Relaxed surfaces of BaSb2Sc6Os6Ti2Sr (P4/nmm)

Miller indices refer to the conventional cell with roughly a = 4.5 Å, c = 37.4 Å. A slab's termination, or an adsorbate's site, needn't be the most stable one. Unless it was free, the lattice is the bulk crystal's, which may come from another functional.

A (001) slab (2 Ba, 12 Os, 4 Sb, 12 Sc, 2 Sr and 4 Ti atoms), relaxed in r2SCAN:
36
Lattice="4.5041 0 0 0 4.5041 0 0 0 50.2301" pbc="T T F"
Ba 1.126 1.126 7.869
Sb 3.378 3.378 9.115
Sc 3.378 1.126 11.256
Sc 1.126 3.378 11.256
Os 1.126 1.126 12.743
Os 3.378 3.378 12.79
Sc 3.378 1.126 14.403
Sc 1.126 3.378 14.403
Os 1.126 1.126 16.096
Os 3.378 3.378 16.104
Ti 3.378 1.126 17.535
Ti 1.126 3.378 17.535
Os 1.126 1.126 19.053
Os 3.378 3.378 19.092
Sc 3.378 1.126 20.642
Sc 1.126 3.378 20.642
Sb 1.126 1.126 22.899
Sr 3.378 3.378 23.75
Sr 1.126 1.126 26.48
Sb 3.378 3.378 27.331
Sc 3.378 1.126 29.588
Sc 1.126 3.378 29.588
Os 1.126 1.126 31.139
Os 3.378 3.378 31.177
Ti 3.378 1.126 32.695
Ti 1.126 3.378 32.695
Os 1.126 1.126 34.127
Os 3.378 3.378 34.134
Sc 3.378 1.126 35.827
Sc 1.126 3.378 35.827
Os 1.126 1.126 37.44
Os 3.378 3.378 37.487
Sc 3.378 1.126 38.975
Sc 1.126 3.378 38.975
Sb 1.126 1.126 41.115
Ba 3.378 3.378 42.361

A (101) slab (6 Ba, 36 Os, 12 Sb, 36 Sc, 6 Sr and 12 Ti atoms), relaxed in r2SCAN:
108
Lattice="4.5041 0 0 0 37.6695 0 0 0 30.8199" pbc="T T F"
Sb 1.126 3.375 7.303
Sc 3.378 5.087 7.699
Os 1.126 6.561 8.136
Sc 3.378 8.098 8.295
Os 1.126 9.633 8.744
Ti 3.378 10.997 8.988
Os 1.126 12.428 9.117
Sc 3.378 13.965 9.062
Ba 3.378 1.538 9.215
Sr 1.126 17.577 9.477
Sc 1.126 4.562 10.005
Sb 1.126 21.03 10.174
Os 3.378 6.009 10.286
Sc 3.378 22.996 10.462
Sc 1.126 7.609 10.568
Os 3.378 9.267 10.85
Ti 1.126 10.751 11.051
Os 1.126 24.524 11.062
Os 3.378 12.278 11.201
Sc 1.126 13.927 11.3
Ti 3.378 25.87 11.289
Sc 3.378 28.886 11.329
Sb 3.378 16.259 11.44
Os 1.126 27.216 11.383
Ba 1.126 35.021 11.503
Os 1.126 30.511 11.622
Sc 3.378 31.934 11.743
Sb 1.126 2.1 11.949
Sr 3.378 19.707 12.232
Sc 3.378 4.153 12.311
Os 1.126 5.651 12.546
Sc 3.378 7.266 12.771
Sc 1.126 22.494 12.85
Os 1.126 9.004 12.996
Os 3.378 24.023 13.097
Ti 3.378 10.455 13.192
Os 1.126 12.046 13.356
Ti 1.126 25.583 13.365
Sc 3.378 13.606 13.544
Os 3.378 27.064 13.513
Sc 1.126 28.751 13.655
Os 3.378 30.324 13.815
Sr 1.126 16.662 13.948
Sc 1.126 31.904 13.927
Sb 3.378 34.213 14.045
Ba 3.378 0.522 14.151
Sc 1.126 3.823 14.629
Sb 1.126 19.989 14.724
Os 3.378 5.309 14.778
Sc 1.126 6.992 14.939
Sc 3.378 22.208 15.086
Os 3.378 8.715 15.152
Ti 1.126 10.185 15.315
Os 1.126 23.802 15.304
Os 3.378 11.713 15.516
Ti 3.378 25.33 15.505
Sc 1.126 13.307 15.734
Os 1.126 26.801 15.668
Sc 3.378 28.523 15.88
Os 1.126 30.206 16.042
Sb 3.378 15.526 16.096
Sc 3.378 31.692 16.191
Ba 1.126 34.993 16.669
Sb 1.126 1.302 16.775
Sc 3.378 3.611 16.893
Sr 3.378 18.853 16.872
Os 1.126 5.192 17.005
Sc 3.378 6.765 17.164
Os 1.126 8.451 17.307
Sc 1.126 21.909 17.276
Ti 3.378 9.932 17.455
Os 3.378 23.469 17.464
Ti 1.126 25.06 17.628
Os 1.126 11.492 17.723
Os 3.378 26.511 17.824
Sc 3.378 13.021 17.97
Sc 1.126 28.25 18.049
Os 3.378 29.864 18.274
Sc 1.126 31.362 18.509
Sr 1.126 15.809 18.588
Sb 3.378 33.415 18.87
Sc 1.126 3.582 19.077
Os 3.378 5.004 19.198
Ba 3.378 0.494 19.317
Os 3.378 8.299 19.437
Sb 1.126 19.256 19.38
Sc 1.126 6.629 19.491
Ti 1.126 9.645 19.531
Sc 3.378 21.588 19.52
Os 1.126 23.237 19.619
Os 3.378 10.991 19.758
Ti 3.378 24.764 19.769
Os 1.126 26.249 19.97
Sc 3.378 27.906 20.252
Sc 1.126 12.52 20.358
Os 1.126 29.507 20.533
Sb 3.378 14.485 20.646
Sc 3.378 30.954 20.814
Sr 3.378 17.938 21.343
Ba 1.126 33.977 21.605
Os 3.378 23.087 21.703
Sc 1.126 21.55 21.758
Ti 1.126 24.519 21.832
Os 3.378 25.883 22.076
Sc 1.126 27.417 22.525
Os 3.378 28.954 22.684
Sc 1.126 30.428 23.121
Sb 3.378 32.14 23.517

A (101) slab (10 Ba, 60 Os, 20 Sb, 60 Sc, 10 Sr and 20 Ti atoms), relaxed in r2SCAN:
180
Lattice="4.5041 0 0 0 37.6695 0 0 0 39.7634" pbc="T T F"
Sb 1.126 3.581 7.226
Sc 3.378 5.272 7.681
Os 1.126 6.727 8.176
Sc 3.378 8.243 8.384
Os 1.126 9.743 8.895
Ba 3.378 1.684 9.08
Ti 3.378 11.085 9.184
Os 1.126 12.511 9.322
Sc 3.378 14.035 9.289
Sr 1.126 17.578 9.59
Sc 1.126 4.682 9.967
Sb 1.126 21.059 10.196
Os 3.378 6.112 10.312
Sc 3.378 23.012 10.462
Sc 1.126 7.682 10.665
Os 3.378 9.317 10.996
Os 1.126 24.54 11.041
Ba 1.126 34.906 11.062
Ti 1.126 10.785 11.25
Sc 3.378 28.855 11.195
Ti 3.378 25.88 11.263
Os 1.126 27.228 11.318
Os 3.378 12.306 11.414
Os 1.126 30.464 11.439
Sc 1.126 13.942 11.534
Sc 3.378 31.879 11.499
Sb 3.378 16.29 11.581
Sb 1.126 2.225 11.815
Sc 3.378 4.22 12.277
Sr 3.378 19.759 12.275
Os 1.126 5.689 12.572
Sc 3.378 7.282 12.877
Sc 1.126 22.557 12.863
Os 1.126 8.987 13.147
Os 3.378 24.087 13.095
Ti 3.378 10.426 13.397
Ti 1.126 25.643 13.352
Os 3.378 27.124 13.459
Os 1.126 12.01 13.564
Sc 1.126 28.79 13.562
Sb 3.378 34.198 13.631
Os 3.378 30.351 13.652
Sc 1.126 31.917 13.696
Ba 3.378 0.509 13.832
Sc 3.378 13.557 13.79
Sr 1.126 16.678 14.08
Sc 1.126 3.812 14.592
Sb 1.126 20.106 14.724
Os 3.378 5.276 14.804
Sc 1.126 6.934 15.071
Sc 3.378 22.335 15.11
Os 3.378 8.639 15.323
Os 1.126 23.931 15.308
Ti 1.126 10.082 15.539
Ti 3.378 25.449 15.514
Os 1.126 26.916 15.639
Os 3.378 11.61 15.73
Sc 3.378 28.618 15.81
Os 1.126 30.297 15.9
Sc 1.126 13.218 15.956
Sc 3.378 31.767 16.006
Ba 1.126 35.01 16.133
Sb 3.378 15.511 16.209
Sb 1.126 1.242 16.458
Sc 3.378 3.477 16.839
Sr 3.378 18.985 16.815
Os 1.126 5 17.066
Sc 3.378 6.61 17.29
Sc 1.126 22.105 17.3
Os 1.126 8.328 17.519
Os 3.378 23.672 17.48
Ti 3.378 9.758 17.717
Ti 1.126 25.236 17.687
Os 3.378 26.671 17.831
Os 1.126 11.322 17.914
Sc 1.126 28.395 18.023
Sc 3.378 12.886 18.125
Os 3.378 30.014 18.17
Sc 1.126 31.53 18.316
Sb 3.378 33.737 18.484
Sr 1.126 16.03 18.553
Ba 3.378 37.623 18.76
Sc 1.126 3.184 19.132
Sb 1.126 19.564 19.144
Os 3.378 4.634 19.316
Sc 1.126 6.312 19.513
Sc 3.378 21.841 19.467
Os 3.378 8.016 19.725
Os 1.126 23.45 19.671
Ti 1.126 9.466 19.893
Ti 3.378 24.972 19.87
Os 1.126 26.422 20.038
Os 3.378 10.988 20.092
Sc 3.378 28.126 20.25
Sc 1.126 12.598 20.297
Os 1.126 29.804 20.447
Sb 3.378 14.874 20.619
Sc 3.378 31.254 20.631
Ba 1.126 34.484 21.003
Sr 3.378 18.408 21.211
Sb 1.126 0.701 21.279
Sc 3.378 2.909 21.448
Os 1.126 4.424 21.594
Sc 1.126 21.552 21.639
Sc 3.378 6.043 21.741
Os 3.378 23.116 21.849
Os 1.126 7.767 21.932
Ti 1.126 24.681 22.046
Ti 3.378 9.203 22.077
Os 3.378 26.11 22.244
Os 1.126 10.766 22.284
Sc 3.378 12.333 22.464
Sc 1.126 27.828 22.473
Os 3.378 29.438 22.697
Sr 1.126 15.453 22.949
Sc 1.126 30.961 22.924
Sb 3.378 33.196 23.305
Sb 1.126 18.927 23.554
Ba 3.378 37.098 23.63
Sc 1.126 2.672 23.757
Sc 3.378 21.22 23.808
Os 3.378 4.141 23.864
Sc 1.126 5.821 23.953
Os 1.126 22.828 24.034
Os 3.378 7.522 24.125
Ti 1.126 8.989 24.25
Ti 3.378 24.356 24.224
Os 1.126 25.799 24.44
Os 3.378 10.508 24.455
Sc 1.126 12.103 24.653
Sc 3.378 27.504 24.693
Sb 3.378 14.332 25.039
Os 1.126 29.163 24.959
Sc 3.378 30.626 25.171
Sr 3.378 17.76 25.684
Ba 1.126 33.929 25.932
Sc 1.126 20.881 25.974
Sb 1.126 0.24 26.133
Sc 3.378 2.521 26.067
Os 1.126 4.087 26.111
Sc 3.378 5.648 26.201
Os 3.378 22.428 26.199
Os 1.126 7.314 26.305
Ti 3.378 8.795 26.411
Ti 1.126 24.012 26.366
Os 3.378 25.451 26.616
Os 1.126 10.351 26.668
Sc 3.378 11.881 26.9
Sc 1.126 27.156 26.887
Os 3.378 28.75 27.192
Sr 1.126 14.679 27.489
Sc 1.126 30.219 27.486
Sb 3.378 32.213 27.948
Sb 1.126 18.148 28.182
Sc 3.378 20.496 28.23
Sc 1.126 2.559 28.264
Os 3.378 3.975 28.324
Os 1.126 22.133 28.349
Os 3.378 7.21 28.446
Ti 1.126 8.559 28.5
Ti 3.378 23.653 28.514
Sc 1.126 5.583 28.569
Os 3.378 9.898 28.722
Ba 3.378 37.202 28.701
Os 1.126 25.121 28.767
Sc 3.378 26.756 29.098
Sc 1.126 11.426 29.301
Os 1.126 28.327 29.452
Sb 3.378 13.379 29.567
Sc 3.378 29.757 29.796
Sr 3.378 16.86 30.173
Os 3.378 21.928 30.441
Sc 1.126 20.403 30.475
Ti 1.126 23.353 30.579
Ba 1.126 32.755 30.684
Os 3.378 24.695 30.869
Sc 1.126 26.196 31.379
Os 3.378 27.712 31.587
Sc 1.126 29.166 32.083
Sb 3.378 30.858 32.537

A (113) slab (8 Ba, 48 Os, 16 Sb, 48 Sc, 8 Sr and 16 Ti atoms), relaxed in r2SCAN with the first 56 atoms held:
144
Lattice="6.3697 0 0 3.1848 38.6004 0 0 0 28.1839" pbc="T T F"
Os 3.185 6.623 11.86
Os 6.37 6.614 11.858
Sb 6.37 32.496 11.896
Sc 4.777 26.928 12.117
Sc 7.962 26.928 12.117
Sc 1.592 1.526 12.202
Sc 4.777 1.526 12.202
Ba 3.185 33.615 12.182
Os 3.185 21.988 12.498
Os 6.37 22.026 12.508
Os 3.185 9.518 12.6
Os 6.37 9.48 12.59
Sc 4.777 29.979 12.896
Sc 7.962 29.979 12.896
Ba 6.37 36.491 12.917
Sc 1.592 4.577 12.981
Sc 4.777 4.577 12.981
Os 3.185 24.882 13.238
Os 6.37 24.892 13.24
Sb 3.185 37.61 13.202
Sb 6.37 13.207 13.542
Sc 4.777 20.093 13.658
Sc 7.962 20.093 13.658
Ti 1.592 7.613 13.757
Ti 4.777 7.613 13.757
Sr 3.185 14.036 13.754
Os 3.185 2.572 14.112
Os 6.37 2.622 14.125
Os 3.185 28.095 14.059
Os 6.37 28.145 14.071
Sr 6.37 16.681 14.43
Ti 4.777 23.104 14.427
Ti 7.962 23.104 14.427
Sc 1.592 10.624 14.526
Sc 4.777 10.624 14.526
Sb 3.185 17.51 14.642
Os 3.185 5.826 14.944
Os 6.37 5.835 14.946
Sb 3.185 31.707 14.982
Sc 4.777 26.14 15.203
Sc 7.962 26.14 15.203
Sc 1.592 0.738 15.287
Sc 4.777 0.738 15.287
Ba 6.37 32.826 15.267
Os 3.185 21.237 15.594
Os 6.37 21.199 15.584
Os 3.185 8.692 15.676
Os 6.37 8.73 15.686
Sc 4.777 29.191 15.982
Sc 7.962 29.191 15.982
Ba 3.185 35.703 16.002
Sc 1.592 3.789 16.067
Sc 4.777 3.789 16.067
Os 3.185 24.103 16.326
Os 6.37 24.094 16.324
Sb 6.37 36.822 16.288
Sr 6.37 21.08 7.276
Os 6.37 4.146 8.185
Sb 3.185 20.193 8.194
Os 6.37 29.743 8.219
Sc 1.638 11.787 8.388
Sc 4.731 11.787 8.388
Ba 6.37 34.128 8.542
Ti 4.777 24.517 8.594
Ti 7.962 24.517 8.594
Sb 3.185 33.368 8.791
Os 6.37 7.681 9.039
Sc 4.807 27.798 9.045
Sc 7.932 27.798 9.045
Sc 1.57 2.451 9.125
Sc 4.8 2.451 9.125
Os 3.185 7.629 9.073
Os 3.185 10.14 9.548
Os 3.185 22.812 9.483
Os 6.37 10.261 9.612
Os 6.37 22.861 9.613
Ba 3.185 37.192 9.661
Sc 1.58 5.435 9.803
Sc 4.79 5.435 9.803
Sc 4.771 30.833 9.78
Sc 7.968 30.833 9.78
Sb 6.37 38.449 9.827
Sb 3.185 14.025 10.097
Os 6.37 25.72 10.144
Os 3.185 25.69 10.16
Sc 4.807 20.855 10.539
Sc 7.933 20.855 10.539
Sr 6.37 14.829 10.591
Ti 1.574 8.369 10.802
Ti 4.795 8.369 10.802
Sr 3.185 17.583 10.865
Os 3.185 28.931 10.922
Os 6.37 3.409 11.036
Os 3.185 3.461 11
Os 6.37 28.878 10.993
Sc 1.615 11.455 11.43
Sc 4.754 11.455 11.43
Sb 6.37 18.285 11.493
Ti 4.762 23.862 11.451
Ti 7.978 23.862 11.451
Ti 1.577 6.855 16.733
Ti 4.793 6.855 16.733
Sb 3.185 12.432 16.691
Sc 4.8 19.262 16.754
Sc 7.939 19.262 16.754
Os 3.185 27.308 17.147
Os 3.185 1.839 17.191
Os 6.37 27.256 17.184
Os 6.37 1.786 17.262
Sr 6.37 13.135 17.319
Ti 4.759 22.348 17.382
Ti 7.98 22.348 17.382
Sc 1.622 9.862 17.645
Sc 4.748 9.862 17.645
Sr 3.185 15.888 17.592
Os 3.185 4.997 18.04
Os 6.37 5.028 18.024
Sb 6.37 16.693 18.087
Sc 4.765 25.282 18.381
Sc 7.975 25.282 18.381
Sb 6.37 30.869 18.357
Sc 4.771 38.485 18.403
Sc 7.968 38.485 18.403
Ba 3.185 32.126 18.523
Os 3.185 7.856 18.571
Os 3.185 20.456 18.572
Os 6.37 20.577 18.636
Os 6.37 7.905 18.7
Sc 1.622 2.919 19.139
Sc 4.747 2.919 19.139
Os 3.185 23.036 19.144
Os 6.37 23.088 19.11
Sc 4.755 28.266 19.058
Sc 7.985 28.266 19.058
Sb 3.185 35.949 19.393
Ti 1.592 6.2 19.59
Ti 4.777 6.2 19.59
Ba 6.37 35.189 19.642
Sc 4.823 18.93 19.796
Sc 7.916 18.93 19.796
Os 3.185 0.974 19.965
Sb 6.37 10.525 19.99
Os 3.185 26.571 19.998
Sr 3.185 9.637 20.908

A (102) slab (6 Ba, 36 Os, 12 Sb, 36 Sc, 6 Sr and 12 Ti atoms), relaxed in r2SCAN with the first 50 atoms held:
108
Lattice="4.5041 0 0 0 38.4688 0 0 0 30.086" pbc="T T F"
Ti 1.126 8.958 12.172
Sb 1.126 19.02 12.279
Sb 1.126 0.193 12.377
Os 3.378 10.435 12.528
Os 3.378 29.378 12.457
Sc 3.378 21.217 12.808
Sc 1.126 30.873 12.817
Sc 3.378 2.322 12.89
Sc 1.126 11.978 12.899
Os 1.126 22.76 13.18
Os 1.126 3.818 13.25
Sb 3.378 33.002 13.33
Sb 3.378 14.175 13.428
Ti 3.378 24.238 13.536
Sc 3.378 5.384 13.627
Os 1.126 25.636 13.872
Os 1.126 7.042 14.027
Sr 3.378 17.661 14.268
Sc 3.378 27.284 14.269
Ba 3.378 37.012 14.296
Ti 3.378 8.43 14.361
Os 1.126 9.946 14.726
Os 1.126 28.901 14.659
Sc 1.126 20.69 14.997
Sc 3.378 30.346 15.007
Sc 1.126 1.795 15.079
Sc 3.378 11.451 15.089
Os 3.378 3.24 15.427
Os 3.378 22.195 15.36
Ti 1.126 23.71 15.725
Sc 1.126 4.857 15.817
Sr 1.126 14.479 15.818
Ba 1.126 33.598 15.79
Os 3.378 25.099 16.059
Os 3.378 6.505 16.214
Sc 1.126 26.756 16.459
Ti 1.126 7.903 16.55
Sb 1.126 17.965 16.658
Os 3.378 28.323 16.836
Sb 1.126 37.607 16.756
Os 3.378 9.381 16.906
Sc 3.378 20.162 17.187
Sc 1.126 29.818 17.196
Sc 3.378 1.268 17.269
Sc 1.126 10.924 17.278
Os 1.126 2.763 17.629
Os 1.126 21.705 17.559
Sb 3.378 31.948 17.709
Sb 3.378 13.121 17.807
Ti 3.378 23.183 17.914
Sb 1.126 2 7.826
Sb 1.126 20.852 7.822
Sc 3.378 22.556 8.271
Sc 3.378 3.647 8.383
Os 1.126 5.065 8.943
Os 1.126 23.932 9.055
Sc 3.378 6.588 9.227
Ti 3.378 25.28 9.422
Ba 3.378 0.017 9.56
Sr 3.378 19.065 9.577
Os 1.126 26.59 9.667
Os 1.126 8.073 9.8
Sc 3.378 28.268 9.817
Ti 3.378 9.422 10.178
Os 1.126 29.843 10.321
Os 1.126 10.832 10.49
Sc 1.126 2.909 10.645
Sc 3.378 12.361 10.611
Sc 1.126 21.728 10.626
Sc 3.378 31.254 10.592
Os 3.378 4.336 11.038
Os 3.378 23.234 11.032
Ba 1.126 34.388 11.024
Sr 1.126 15.487 11.326
Ti 1.126 24.733 11.441
Sc 1.126 5.9 11.452
Os 3.378 26.189 11.761
Os 3.378 7.512 11.88
Sc 1.126 27.831 12.101
Sc 3.378 4.309 17.985
Os 1.126 24.629 18.206
Os 1.126 5.952 18.325
Ti 3.378 7.407 18.645
Sc 3.378 26.241 18.634
Sr 3.378 16.654 18.76
Os 1.126 27.805 19.048
Os 1.126 8.906 19.054
Ba 3.378 36.222 19.062
Sc 3.378 29.232 19.441
Sc 1.126 0.887 19.494
Sc 3.378 10.413 19.46
Sc 1.126 19.78 19.475
Os 3.378 21.308 19.596
Os 3.378 2.298 19.765
Ti 1.126 22.719 19.908
Sc 1.126 3.873 20.269
Os 3.378 24.068 20.286
Os 3.378 5.551 20.419
Sr 1.126 13.076 20.509
Ba 1.126 32.123 20.526
Ti 1.126 6.86 20.664
Sc 1.126 25.553 20.859
Os 3.378 8.209 21.031
Os 3.378 27.076 21.144
Sc 1.126 28.493 21.703
Sc 1.126 9.585 21.816
Sb 3.378 11.288 22.264
Sb 3.378 30.141 22.26

A (102) slab (10 Ba, 60 Os, 20 Sb, 60 Sc, 10 Sr and 20 Ti atoms), relaxed in r2SCAN with the first 50 atoms held:
180
Lattice="4.5041 0 0 0 38.4688 0 0 0 38.8437" pbc="T T F"
Ti 1.126 7.903 16.55
Sb 1.126 17.965 16.658
Os 3.378 28.323 16.836
Sb 1.126 37.607 16.756
Os 3.378 9.381 16.906
Sc 3.378 20.162 17.187
Sc 1.126 29.818 17.196
Sc 3.378 1.268 17.269
Sc 1.126 10.924 17.278
Os 1.126 2.763 17.629
Os 1.126 21.705 17.559
Sb 3.378 31.948 17.709
Sb 3.378 13.121 17.807
Ti 3.378 23.183 17.914
Sc 3.378 4.329 18.006
Os 1.126 24.581 18.251
Os 1.126 5.987 18.405
Sr 3.378 16.606 18.647
Sc 3.378 26.229 18.648
Ti 3.378 7.376 18.74
Ba 3.378 35.957 18.675
Os 1.126 27.846 19.038
Os 1.126 8.891 19.105
Sc 1.126 19.635 19.376
Sc 3.378 29.291 19.386
Sc 1.126 0.74 19.458
Sc 3.378 10.396 19.467
Os 3.378 21.14 19.739
Os 3.378 2.185 19.806
Ti 1.126 22.656 20.104
Sc 1.126 3.802 20.196
Sr 1.126 13.425 20.197
Ba 1.126 32.543 20.169
Os 3.378 24.044 20.438
Os 3.378 5.45 20.593
Sc 1.126 25.702 20.838
Ti 1.126 6.848 20.929
Sb 1.126 16.911 21.036
Sb 1.126 36.552 21.135
Os 3.378 27.268 21.215
Os 3.378 8.326 21.285
Sc 3.378 0.213 21.648
Sc 3.378 19.108 21.566
Sc 1.126 28.764 21.575
Sc 1.126 9.869 21.657
Os 1.126 20.651 21.937
Os 1.126 1.708 22.008
Sb 3.378 30.893 22.088
Sb 3.378 12.066 22.186
Ti 3.378 22.128 22.293
Sb 1.126 2.207 7.665
Sb 1.126 20.914 7.808
Sc 3.378 3.836 8.282
Sc 3.378 22.582 8.3
Os 1.126 5.23 8.916
Os 1.126 23.92 9.12
Ba 3.378 0.161 9.326
Sc 3.378 6.721 9.259
Sr 3.378 19.077 9.474
Ti 3.378 25.243 9.522
Os 1.126 26.551 9.73
Sc 3.378 28.197 9.824
Os 1.126 8.161 9.908
Ti 3.378 9.469 10.328
Os 1.126 29.764 10.284
Sc 1.126 3.03 10.509
Sc 3.378 31.163 10.536
Os 1.126 10.873 10.61
Sc 3.378 12.383 10.682
Sc 1.126 21.708 10.657
Ba 1.126 34.295 10.66
Os 3.378 4.421 10.985
Os 3.378 23.197 11.103
Sr 1.126 15.502 11.204
Sc 1.126 5.949 11.481
Ti 1.126 24.691 11.541
Os 3.378 26.154 11.839
Os 3.378 7.54 11.965
Sb 1.126 0.4 12.119
Sb 1.126 18.979 12.09
Sc 1.126 27.796 12.147
Ti 1.126 8.977 12.35
Os 3.378 29.333 12.446
Os 3.378 10.466 12.668
Sc 1.126 30.876 12.722
Sc 3.378 2.367 12.767
Sc 3.378 21.148 12.834
Sc 1.126 12.069 12.961
Sb 3.378 33.137 13.036
Os 1.126 3.805 13.201
Sb 3.378 14.267 13.338
Os 1.126 22.706 13.264
Ti 3.378 24.188 13.645
Sc 3.378 5.355 13.651
Os 1.126 25.631 13.953
Ba 3.378 37.071 14.034
Os 1.126 7.019 14.078
Sr 3.378 17.655 14.177
Sc 3.378 27.296 14.334
Ti 3.378 8.426 14.458
Os 1.126 28.944 14.652
Os 1.126 9.973 14.783
Sc 1.126 1.779 15.044
Sc 1.126 20.652 15.024
Sc 3.378 30.391 14.965
Sc 3.378 11.505 15.147
Os 3.378 3.212 15.39
Os 3.378 22.169 15.381
Ba 1.126 33.565 15.62
Sc 1.126 4.827 15.816
Sr 1.126 14.518 15.797
Ti 1.126 23.692 15.771
Os 3.378 25.095 16.09
Os 3.378 6.488 16.224
Sc 1.126 26.765 16.483
Sc 3.378 3.266 22.361
Os 1.126 23.544 22.62
Os 1.126 4.936 22.754
Sr 3.378 15.514 23.047
Sc 3.378 25.204 23.028
Ti 3.378 6.339 23.072
Ba 3.378 34.935 23.224
Os 1.126 7.862 23.462
Os 1.126 26.819 23.454
Sc 1.126 18.527 23.696
Sc 3.378 9.379 23.819
Sc 3.378 28.252 23.8
Sc 1.126 38.109 23.879
Os 3.378 20.058 24.061
Os 3.378 1.087 24.192
Ti 1.126 21.605 24.386
Sc 1.126 2.735 24.51
Sr 1.126 12.376 24.667
Os 3.378 23.013 24.766
Ba 1.126 31.429 24.809
Os 3.378 4.4 24.89
Ti 1.126 5.843 25.198
Sc 1.126 24.677 25.192
Sb 1.126 15.764 25.505
Os 3.378 7.326 25.58
Os 3.378 26.226 25.643
Sb 1.126 35.363 25.808
Sc 3.378 17.963 25.882
Sc 1.126 8.883 26.01
Sc 1.126 27.664 26.077
Sc 3.378 37.624 26.121
Os 1.126 19.566 26.176
Os 1.126 0.699 26.398
Ti 3.378 21.055 26.493
Sc 3.378 2.236 26.696
Sb 3.378 29.631 26.725
Sb 3.378 11.052 26.754
Os 1.126 22.491 26.879
Os 1.126 3.878 27.005
Ti 3.378 5.34 27.302
Sc 3.378 24.082 27.363
Sr 3.378 14.529 27.64
Os 1.126 6.835 27.741
Os 1.126 25.61 27.859
Sc 3.378 8.323 28.187
Sc 1.126 17.648 28.162
Os 3.378 19.158 28.233
Ba 3.378 34.205 28.184
Sc 3.378 27.001 28.335
Sc 1.126 37.337 28.307
Ti 1.126 20.562 28.516
Os 3.378 0.268 28.559
Os 3.378 21.87 28.936
Sc 1.126 1.834 29.019
Os 3.378 3.48 29.113
Ti 1.126 4.788 29.321
Sr 1.126 10.954 29.37
Ba 1.126 29.87 29.517
Sc 1.126 23.31 29.585
Os 3.378 6.111 29.724
Os 3.378 24.802 29.927
Sc 1.126 7.449 30.544
Sc 1.126 26.195 30.562
Sb 3.378 9.118 31.036
Sb 3.378 27.825 31.178
